Relaxed structures: P42/mnm RuO2(100) on C2/m Ga2O3(100)

4 cells of RuO2(100) on 3 of Ga2O3(100), with [001] along [010]; the film is strained by −2.3% and −2.5% in the plane and +2.9% along its normal. The learned potential PET-MAD placed the film on the substrate, for up to three pairs of terminations. DFT then relaxed up to 6 Å on each side of the interface, with the rest of the substrate held and the rest of the film rigid, and the same atoms of each slab alone.

The interface (48 Ga, 120 O and 24 Ru atoms), relaxed in r2SCAN+rVV10:
192
Lattice="3.0397 0 0 0 17.4209 0 0 0 50.4" pbc="T T F"
O 1.518 1.219 6.883
O 1.52 4.522 6.902
O 1.518 7.026 6.883
O 1.52 10.329 6.902
O 1.518 12.833 6.883
O 1.52 16.136 6.902
Ga 3.038 5.777 7.16
Ga 3.038 11.584 7.16
Ga 3.038 17.391 7.16
Ga 1.519 2.866 7.761
Ga 1.519 8.673 7.761
Ga 1.519 14.48 7.761
O 3.039 2.854 8.823
O 3.039 8.661 8.823
O 3.039 14.468 8.823
O 0 5.8 9.051
O 0 11.607 9.051
O 0 17.414 9.051
Ga 1.52 5.769 10.065
Ga 1.52 11.575 10.065
Ga 1.52 17.382 10.065
Ga 3.038 2.958 10.771
Ga 3.038 8.765 10.771
Ga 3.038 14.572 10.771
O 1.518 4.153 10.906
O 1.518 9.96 10.906
O 1.518 15.767 10.906
O 1.519 1.573 10.976
O 1.519 7.38 10.976
O 1.519 13.187 10.976
O 0 2.749 12.795
O 0 8.556 12.795
O 0 14.363 12.795
O 0 0.141 12.883
O 0 5.948 12.883
O 0 11.755 12.883
Ga 1.52 1.353 12.963
Ga 1.52 7.16 12.963
Ga 1.52 12.967 12.963
Ga 0 4.341 13.771
Ga 0 10.148 13.771
Ga 0 15.955 13.771
O 1.52 4.299 14.809
O 1.52 10.106 14.809
O 1.52 15.913 14.809
O 1.52 1.485 14.893
O 1.52 7.292 14.893
O 1.52 13.099 14.893
Ga 0 1.442 15.932
Ga 0 7.249 15.932
Ga 0 13.056 15.932
Ga 1.52 4.431 16.74
Ga 1.52 10.237 16.74
Ga 1.52 16.044 16.74
O 0 5.643 16.82
O 0 11.45 16.82
O 0 17.256 16.82
O 0 3.035 16.908
O 0 8.842 16.908
O 0 14.649 16.908
O 1.52 4.206 18.736
O 1.52 10.013 18.736
O 1.52 15.82 18.736
O 1.52 1.599 18.824
O 1.52 7.405 18.824
O 1.52 13.213 18.824
Ga 0 2.811 18.904
Ga 0 8.618 18.904
Ga 0 14.425 18.904
Ga 1.52 5.799 19.712
Ga 1.52 11.606 19.712
Ga 1.52 17.413 19.712
O 0 2.942 20.835
O 0 5.756 20.751
O 0 8.749 20.835
O 0 11.563 20.751
O 0 14.556 20.835
O 0 17.37 20.751
Ga 1.52 2.9 21.873
Ga 1.52 8.707 21.873
Ga 1.52 14.514 21.873
Ga 0 0.081 22.681
Ga 0 5.888 22.681
Ga 0 11.695 22.681
O 1.52 1.293 22.761
O 1.52 4.492 22.849
O 1.52 7.1 22.761
O 1.52 10.299 22.849
O 1.52 12.907 22.761
O 1.52 16.106 22.849
O 0 5.653 24.681
O 0 8.887 24.738
O 0 11.51 24.658
O 0 17.259 24.666
O 0 3.123 24.775
Ga 1.52 10.095 24.803
O 0 14.653 24.77
Ga 1.52 4.311 24.934
Ga 1.52 15.86 24.853
Ga 0 1.473 25.534
Ga 0 7.277 25.59
Ga 0 13.064 25.679
O 1.52 1.484 26.54
O 1.52 7.091 26.567
O 1.52 10.343 26.671
O 1.52 13.061 26.748
O 1.52 15.926 26.788
O 1.52 4.35 26.981
Ga 0 10.221 27.683
Ga 0 15.926 27.84
Ga 0 4.407 28.072
O 0 8.545 28.288
Ga 1.52 1.357 28.403
Ga 1.52 7.381 28.445
O 0 0.216 28.514
Ga 1.52 13.088 28.677
O 0 2.613 28.843
O 0 11.639 28.853
O 0 14.359 28.863
O 0 6.07 28.96
O 1.52 16.268 30.087
O 1.52 3.991 30.29
O 1.52 7.852 30.311
O 1.52 12.748 30.536
Ru 0 3.063 30.987
Ru 0 7.027 31.15
Ru 0 11.642 31.08
Ru 0 15.72 31.073
O 1.52 1.893 31.609
O 1.52 10.551 31.725
O 1.52 6.089 31.949
O 1.52 14.865 32.007
O 0 17.107 32.362
O 0 8.335 32.499
O 0 3.959 32.629
O 0 12.647 32.663
Ru 1.52 0.614 33.202
Ru 1.52 9.302 33.278
Ru 1.52 4.881 33.441
Ru 1.52 13.602 33.444
O 0 1.497 34.125
O 0 10.196 34.171
O 0 5.804 34.275
O 0 14.514 34.289
O 1.52 16.75 34.7
O 1.52 3.611 34.839
O 1.52 8.022 34.752
O 1.52 12.319 34.836
Ru 0 15.878 35.632
Ru 0 2.731 35.666
Ru 0 7.148 35.651
Ru 0 11.45 35.675
O 1.52 1.929 36.594
O 1.52 6.285 36.594
O 1.52 10.64 36.594
O 1.52 14.995 36.594
O 0.001 4.112 37.009
O 0.001 8.467 37.009
O 0.001 12.822 37.009
O 0.001 17.177 37.009
Ru 1.52 0.558 37.954
Ru 1.52 4.913 37.954
Ru 1.52 9.268 37.954
Ru 1.52 13.623 37.954
O 0.001 1.407 38.848
O 0.001 5.762 38.848
O 0.001 10.117 38.848
O 0.001 14.472 38.848
O 1.522 3.585 39.365
O 1.522 7.94 39.365
O 1.522 12.296 39.365
O 1.522 16.651 39.365
Ru 0.002 2.716 40.265
Ru 0.002 7.072 40.265
Ru 0.002 11.427 40.265
Ru 0.002 15.782 40.265
O 1.521 1.84 41.15
O 1.521 6.196 41.15
O 1.521 10.551 41.15
O 1.521 14.906 41.15
O 0.002 3.997 41.72
O 0.002 8.352 41.72
O 0.002 12.707 41.72
O 0.002 17.063 41.72
Ru 1.521 0.617 42.575
Ru 1.521 4.972 42.575
Ru 1.521 9.327 42.575
Ru 1.521 13.682 42.575
O 3.038 1.2 43.525
O 3.038 5.555 43.525
O 3.038 9.91 43.525
O 3.038 14.265 43.525

The strained slab of P42/mnm RuO2(100) alone (48 O and 24 Ru atoms), relaxed in r2SCAN+rVV10:
72
Lattice="3.0397 0 0 0 17.4209 0 0 0 26.88" pbc="T T F"
O 1.521 3.317 6.699
O 1.521 7.673 6.699
O 1.522 12.028 6.699
O 1.522 16.383 6.699
Ru 0.002 2.776 7.669
Ru 0.002 7.131 7.67
Ru 0.002 11.486 7.669
Ru 0.002 15.842 7.669
O 1.522 1.794 8.524
O 1.522 6.149 8.525
O 1.522 10.504 8.524
O 1.522 14.86 8.525
O 0.002 3.991 9.108
O 0.002 8.347 9.109
O 0.002 12.702 9.108
O 0.002 17.057 9.109
Ru 1.522 0.525 9.982
Ru 1.522 4.88 9.982
Ru 1.522 9.235 9.982
Ru 1.522 13.59 9.982
O 0.002 1.41 10.871
O 0.002 5.766 10.871
O 0.002 10.121 10.871
O 0.002 14.476 10.871
O 1.522 3.588 11.399
O 1.522 7.943 11.399
O 1.522 12.298 11.399
O 1.522 16.653 11.399
Ru 0.002 2.732 12.296
Ru 0.002 7.087 12.296
Ru 0.002 11.442 12.296
Ru 0.002 15.797 12.296
O 1.522 1.893 13.229
O 1.522 6.249 13.229
O 1.522 10.604 13.229
O 1.522 14.959 13.229
O 0.003 4.076 13.644
O 0.003 8.431 13.644
O 0.003 12.786 13.644
O 0.003 17.142 13.644
Ru 1.522 0.522 14.589
Ru 1.522 4.877 14.589
Ru 1.522 9.232 14.589
Ru 1.522 13.588 14.589
O 0.003 1.371 15.483
O 0.003 5.726 15.483
O 0.003 10.081 15.483
O 0.003 14.437 15.483
O 1.524 3.549 16
O 1.524 7.905 16
O 1.524 12.26 16
O 1.524 16.615 16
Ru 0.004 2.681 16.901
Ru 0.004 7.036 16.901
Ru 0.004 11.391 16.901
Ru 0.004 15.746 16.901
O 1.523 1.804 17.785
O 1.523 6.16 17.785
O 1.523 10.515 17.785
O 1.523 14.87 17.785
O 0.003 3.961 18.355
O 0.003 8.316 18.355
O 0.003 12.672 18.355
O 0.003 17.027 18.355
Ru 1.522 0.581 19.21
Ru 1.522 4.936 19.21
Ru 1.522 9.291 19.21
Ru 1.522 13.646 19.21
O 0 1.164 20.16
O 0 5.519 20.16
O 0 9.874 20.16
O 0 14.229 20.16
